Relaxed point defects in PtGeSb (Pbca)

Each is one defect in a periodic cell, named by the atoms that it adds and removes. Nearby atoms may have rearranged, and its site needn't be the most stable one. Unless it was free, the lattice is the bulk crystal's, which may come from another functional.

Sb in place of one Ge atom (Ge63Pt64Sb65, charge +1), relaxed in r2SCAN:
192
Lattice="-12.9205 0 11.6254 -12.9205 0 -11.6254 0 -12.9876 11.6254" pbc="T T T"
Sb -12.153 -0.03 -7.837
Pt -12.944 -2.512 -7.103
Ge -15.211 -1.57 -6.688
Ge -10.631 -4.933 -4.937
Ge -18.435 -1.679 -4.947
Ge -11.965 -1.691 -4.947
Pt -12.895 -3.987 -4.52
Pt -16.173 -0.747 -4.521
Pt -9.703 -0.746 -4.519
Sb -13.681 -6.474 -3.797
Sb -15.38 -3.231 -3.791
Sb -8.92 -3.233 -3.793
Sb -13.691 -0.018 -3.781
Sb -12.147 -9.72 -2.021
Sb -16.912 -6.471 -2.018
Sb -10.455 -6.472 -2.02
Sb -18.607 -3.222 -2.017
Sb -12.145 -3.227 -2.019
Sb -5.688 -3.225 -2.019
Pt -12.94 -7.234 -1.295
Pt -16.125 -3.984 -1.291
Pt -9.662 -3.985 -1.292
Pt -19.399 -0.738 -1.289
Pt -12.941 -0.746 -1.285
Pt -6.48 -0.743 -1.29
Ge -15.204 -8.176 -0.872
Ge -13.86 -4.929 -0.883
Ge -7.397 -4.929 -0.874
Ge -21.663 -1.671 -0.862
Ge -15.207 -1.684 -0.864
Ge -8.743 -1.682 -0.868
Ge -10.637 -11.31 0.865
Ge -18.442 -8.06 0.881
Ge -11.976 -8.059 0.864
Ge -17.097 -4.814 0.869
Ge -10.635 -4.814 0.865
Ge -4.175 -4.814 0.87
Ge -24.901 -1.567 0.876
Ge -18.441 -1.566 0.877
Ge -11.978 -1.569 0.88
Ge -5.52 -1.566 0.875
Pt -12.902 -12.252 1.288
Pt -16.178 -9.006 1.288
Pt -9.713 -9.004 1.288
Pt -19.359 -5.754 1.294
Pt -12.901 -5.753 1.278
Pt -6.439 -5.756 1.291
Pt -22.635 -2.509 1.294
Pt -16.176 -2.513 1.294
Pt -9.713 -2.513 1.291
Pt -3.255 -2.512 1.291
Sb -13.696 -9.768 1.984
Sb -15.386 -6.518 2.015
Sb -8.922 -6.517 2.014
Sb -20.152 -3.269 2.021
Sb -13.692 -3.272 2.019
Sb -7.229 -3.271 2.019
Sb -21.846 -0.023 2.02
Sb -15.385 -0.026 2.02
Sb -8.924 -0.025 2.019
Sb -2.467 -0.025 2.015
Sb -16.933 -9.773 3.784
Sb -10.456 -9.765 3.782
Sb -18.619 -6.516 3.796
Sb -12.153 -6.495 3.766
Sb -5.692 -6.517 3.793
Sb -23.38 -3.267 3.794
Sb -16.921 -3.267 3.795
Sb -10.458 -3.261 3.792
Sb -4 -3.269 3.791
Sb -18.615 -0.023 3.794
Sb -12.156 -0.022 3.795
Sb -5.7 -0.023 3.791
Pt -16.137 -12.255 4.518
Pt -9.672 -12.246 4.523
Pt -19.408 -9.006 4.519
Pt -12.973 -9.024 4.464
Pt -6.48 -9.007 4.516
Pt -22.591 -5.753 4.522
Pt -16.133 -5.755 4.521
Pt -3.21 -5.754 4.521
Pt -9.663 -5.747 4.521
Pt -19.405 -2.51 4.521
Pt -12.944 -2.51 4.521
Pt -6.484 -2.508 4.52
Ge -13.878 -11.333 4.936
Ge -7.405 -11.309 4.945
Ge -21.671 -8.058 4.937
Ge -15.236 -8.067 4.921
Ge -8.735 -8.05 4.929
Ge -20.328 -4.812 4.947
Ge -13.869 -4.809 4.943
Ge -7.4 -4.809 4.943
Ge -0.946 -4.815 4.947
Ge -21.669 -1.565 4.937
Ge -15.208 -1.564 4.936
Ge -8.748 -1.561 4.938
Ge -17.098 -11.432 6.684
Ge -10.628 -11.439 6.695
Ge -4.166 -11.424 6.688
Ge -24.891 -8.176 6.679
Ge -18.443 -8.178 6.678
Ge -5.499 -8.186 6.673
Sb -12.009 -8.137 6.715
Ge -17.094 -4.928 6.684
Ge -10.605 -4.897 6.685
Ge -4.164 -4.929 6.686
Ge -18.432 -1.682 6.678
Ge -11.971 -1.672 6.677
Pt -19.358 -10.481 7.105
Pt -12.924 -10.544 7.124
Pt -6.429 -10.483 7.105
Pt -22.627 -7.236 7.104
Pt -16.182 -7.24 7.103
Pt -9.625 -7.194 7.127
Pt -3.244 -7.236 7.102
Pt -19.355 -3.984 7.105
Pt -12.889 -3.972 7.106
Pt -6.429 -3.98 7.105
Pt -16.167 -0.739 7.105
Pt -9.706 -0.738 7.105
Sb -20.144 -12.965 7.834
Sb -7.219 -12.971 7.833
Sb -21.841 -9.722 7.832
Sb -15.399 -9.733 7.837
Sb -8.9 -9.726 7.839
Sb -2.458 -9.721 7.832
Sb -20.146 -6.471 7.831
Sb -7.173 -6.463 7.842
Sb -15.387 -3.217 7.832
Sb -8.905 -3.212 7.844
Sb -13.787 -6.364 7.921
Sb -23.378 -12.962 9.608
Sb -16.917 -12.967 9.608
Sb -10.455 -12.967 9.609
Sb -3.997 -12.967 9.608
Sb -18.612 -9.72 9.606
Sb -12.154 -9.73 9.648
Sb -5.687 -9.719 9.609
Sb -16.922 -6.473 9.616
Sb -10.436 -6.455 9.633
Sb -12.144 -3.22 9.61
Pt -22.584 -10.478 10.335
Pt -16.129 -10.479 10.338
Pt -9.661 -10.478 10.334
Pt -3.204 -10.479 10.332
Pt -19.4 -7.234 10.335
Pt -12.937 -7.229 10.348
Pt -6.475 -7.233 10.342
Pt -16.125 -3.984 10.334
Pt -9.658 -3.973 10.342
Pt -12.94 -0.74 10.335
Ge -7.397 -11.426 10.75
Ge -0.939 -11.426 10.742
Ge -20.319 -11.424 10.752
Ge -13.876 -11.439 10.761
Ge -21.663 -8.175 10.753
Ge -15.204 -8.176 10.765
Ge -8.736 -8.176 10.766
Ge -13.856 -4.909 10.777
Ge -7.394 -4.923 10.757
Ge -15.205 -1.68 10.758
Ge -17.099 -11.31 12.498
Ge -10.634 -11.31 12.497
Ge -4.179 -11.31 12.49
Ge -18.441 -8.061 12.501
Ge -11.98 -8.058 12.515
Ge -10.632 -4.811 12.501
Pt -19.362 -12.25 12.918
Pt -12.899 -12.252 12.919
Pt -6.442 -12.25 12.915
Pt -16.176 -9.007 12.918
Pt -9.715 -9.007 12.919
Pt -12.898 -5.754 12.923
Sb -20.151 -9.765 13.643
Sb -13.691 -9.766 13.647
Sb -7.233 -9.767 13.644
Sb -15.383 -6.518 13.644
Sb -8.922 -6.518 13.646
Sb -13.692 -3.267 13.649
Sb -16.917 -9.764 15.418
Sb -10.46 -9.762 15.419
Sb -12.155 -6.517 15.424
Pt -16.13 -12.248 16.148
Pt -9.673 -12.247 16.147
Pt -12.943 -9.004 16.146
Ge -13.866 -11.307 16.571
Ge -7.41 -11.308 16.571
Ge -15.207 -8.059 16.56
Ge -10.631 -11.423 18.313
Pt -12.895 -10.477 18.73
Sb -13.682 -12.962 19.456

Ge in place of one Sb atom (Ge65Pt64Sb63, charge -1), relaxed in r2SCAN:
192
Lattice="-12.9205 0 11.6254 -12.9205 0 -11.6254 0 -12.9876 11.6254" pbc="T T T"
Sb -12.162 -0.016 -7.821
Pt -12.946 -2.511 -7.105
Ge -15.209 -1.563 -6.685
Ge -10.631 -4.931 -4.935
Ge -18.433 -1.679 -4.945
Ge -11.979 -1.679 -4.942
Pt -12.897 -3.985 -4.518
Pt -16.167 -0.74 -4.518
Pt -9.712 -0.742 -4.517
Sb -13.683 -6.474 -3.791
Sb -15.38 -3.227 -3.79
Sb -8.921 -3.228 -3.791
Sb -12.15 -9.722 -2.017
Sb -16.916 -6.473 -2.016
Sb -10.455 -6.472 -2.015
Sb -18.61 -3.226 -2.017
Sb -12.15 -3.219 -2.016
Sb -5.686 -3.223 -2.015
Pt -12.94 -7.235 -1.287
Pt -16.124 -3.983 -1.289
Pt -9.665 -3.981 -1.29
Pt -19.401 -0.743 -1.289
Pt -12.943 -0.732 -1.286
Pt -6.485 -0.735 -1.29
Ge -15.205 -8.178 -0.867
Ge -13.858 -4.928 -0.874
Ge -7.397 -4.927 -0.875
Ge -21.665 -1.688 -0.868
Ge -15.202 -1.673 -0.862
Ge -8.757 -1.668 -0.873
Ge -10.636 -11.309 0.872
Ge -18.443 -8.063 0.877
Ge -11.984 -8.061 0.882
Ge -17.097 -4.815 0.869
Ge -10.636 -4.812 0.87
Ge -4.174 -4.817 0.868
Ge -24.905 -1.569 0.878
Ge -18.443 -1.567 0.877
Ge -11.985 -1.56 0.875
Ge -5.523 -1.563 0.874
Pt -12.9 -12.251 1.295
Pt -16.176 -9.006 1.293
Pt -9.717 -9.006 1.294
Pt -19.361 -5.757 1.292
Pt -12.899 -5.754 1.294
Pt -6.439 -5.755 1.292
Pt -22.639 -2.515 1.292
Pt -16.178 -2.511 1.293
Pt -9.718 -2.507 1.29
Pt -3.256 -2.511 1.292
Sb -13.693 -9.767 2.027
Sb -15.385 -6.518 2.02
Sb -8.924 -6.517 2.019
Sb -20.154 -3.272 2.02
Sb -13.693 -3.268 2.02
Sb -7.233 -3.267 2.017
Sb -21.847 -0.026 2.025
Sb -15.381 -0.02 2.011
Sb -8.937 -0.013 2.009
Sb -2.465 -0.022 2.023
Sb -16.919 -9.761 3.796
Sb -10.463 -9.761 3.801
Sb -18.618 -6.517 3.795
Sb -12.157 -6.519 3.801
Sb -5.697 -6.515 3.795
Sb -23.38 -3.267 3.794
Sb -16.921 -3.266 3.795
Sb -10.46 -3.266 3.792
Sb -3.999 -3.266 3.794
Sb -18.619 -0.021 3.795
Sb -12.158 -0.021 3.785
Sb -5.694 -0.018 3.794
Pt -16.127 -12.244 4.529
Pt -9.677 -12.246 4.53
Pt -19.405 -9.004 4.522
Pt -12.944 -9.001 4.527
Pt -6.485 -9.004 4.522
Pt -22.594 -5.754 4.523
Pt -16.133 -5.754 4.523
Pt -9.672 -5.753 4.521
Pt -3.211 -5.754 4.521
Pt -19.407 -2.51 4.522
Pt -12.945 -2.51 4.52
Pt -6.485 -2.508 4.52
Ge -7.411 -11.306 4.95
Ge -21.671 -8.058 4.937
Ge -15.207 -8.059 4.944
Ge -8.749 -8.059 4.939
Ge -20.328 -4.814 4.948
Ge -13.867 -4.815 4.949
Ge -7.406 -4.812 4.947
Ge -0.943 -4.817 4.946
Ge -21.673 -1.562 4.941
Ge -15.21 -1.563 4.937
Ge -8.75 -1.562 4.936
Ge -13.864 -11.296 4.978
Ge -17.075 -11.413 6.7
Ge -10.633 -11.419 6.712
Ge -4.173 -11.426 6.688
Ge -24.895 -8.177 6.679
Ge -18.431 -8.178 6.683
Ge -11.971 -8.203 6.727
Ge -5.514 -8.178 6.684
Ge -17.091 -4.935 6.693
Ge -10.632 -4.934 6.69
Ge -4.169 -4.931 6.689
Ge -18.437 -1.681 6.682
Ge -11.974 -1.683 6.679
Pt -19.352 -10.479 7.108
Pt -6.439 -10.479 7.108
Pt -22.629 -7.237 7.106
Pt -16.167 -7.238 7.108
Pt -9.708 -7.234 7.103
Pt -3.248 -7.237 7.106
Pt -19.356 -3.986 7.108
Pt -12.895 -3.986 7.106
Pt -6.433 -3.984 7.106
Pt -16.17 -0.744 7.106
Pt -9.709 -0.742 7.104
Pt -12.879 -10.47 7.158
Sb -20.144 -12.966 7.834
Sb -13.684 -12.957 7.841
Sb -7.228 -12.965 7.834
Sb -21.838 -9.725 7.833
Sb -8.932 -9.715 7.842
Sb -2.463 -9.724 7.835
Sb -20.144 -6.475 7.834
Sb -13.68 -6.48 7.835
Sb -7.224 -6.473 7.833
Sb -15.38 -3.231 7.834
Sb -8.921 -3.23 7.833
Sb -15.352 -9.716 7.853
Sb -23.374 -12.97 9.608
Sb -16.911 -12.963 9.613
Sb -3.997 -12.97 9.611
Sb -10.475 -12.94 9.605
Sb -18.6 -9.721 9.61
Ge -12.132 -9.724 9.608
Sb -5.698 -9.728 9.611
Sb -16.901 -6.487 9.618
Sb -10.458 -6.496 9.605
Sb -12.155 -3.237 9.61
Pt -22.586 -10.48 10.336
Pt -16.107 -10.485 10.338
Pt -9.725 -10.454 10.316
Pt -3.205 -10.481 10.336
Pt -12.917 -7.293 10.314
Pt -19.398 -7.235 10.337
Pt -6.481 -7.238 10.336
Pt -16.12 -3.992 10.334
Pt -9.669 -3.993 10.333
Pt -12.94 -0.745 10.335
Ge -20.317 -11.422 10.749
Ge -13.758 -11.334 10.684
Ge -15.172 -8.202 10.75
Ge -13.855 -4.966 10.741
Ge -7.402 -4.934 10.75
Ge -7.434 -11.418 10.75
Ge -0.939 -11.427 10.753
Ge -21.663 -8.177 10.759
Ge -8.749 -8.183 10.752
Ge -15.203 -1.688 10.757
Ge -17.093 -11.312 12.486
Ge -10.654 -11.297 12.47
Ge -4.18 -11.309 12.495
Ge -18.439 -8.061 12.501
Ge -11.987 -8.088 12.458
Ge -10.641 -4.823 12.489
Pt -19.361 -12.249 12.917
Pt -12.904 -12.243 12.901
Pt -6.445 -12.248 12.914
Pt -16.173 -9.009 12.915
Pt -9.722 -9.005 12.914
Pt -12.899 -5.767 12.915
Sb -20.152 -9.763 13.646
Sb -13.69 -9.767 13.641
Sb -7.237 -9.763 13.643
Sb -15.382 -6.523 13.641
Sb -8.928 -6.521 13.642
Sb -13.692 -3.28 13.642
Sb -16.919 -9.761 15.417
Sb -10.462 -9.758 15.415
Sb -12.157 -6.519 15.413
Pt -16.133 -12.248 16.146
Pt -9.673 -12.245 16.144
Pt -12.946 -9.005 16.146
Ge -13.867 -11.308 16.569
Ge -7.406 -11.307 16.573
Ge -15.21 -8.058 16.562
Ge -10.631 -11.424 18.312
Pt -12.897 -10.481 18.732
Sb -13.685 -12.97 19.458
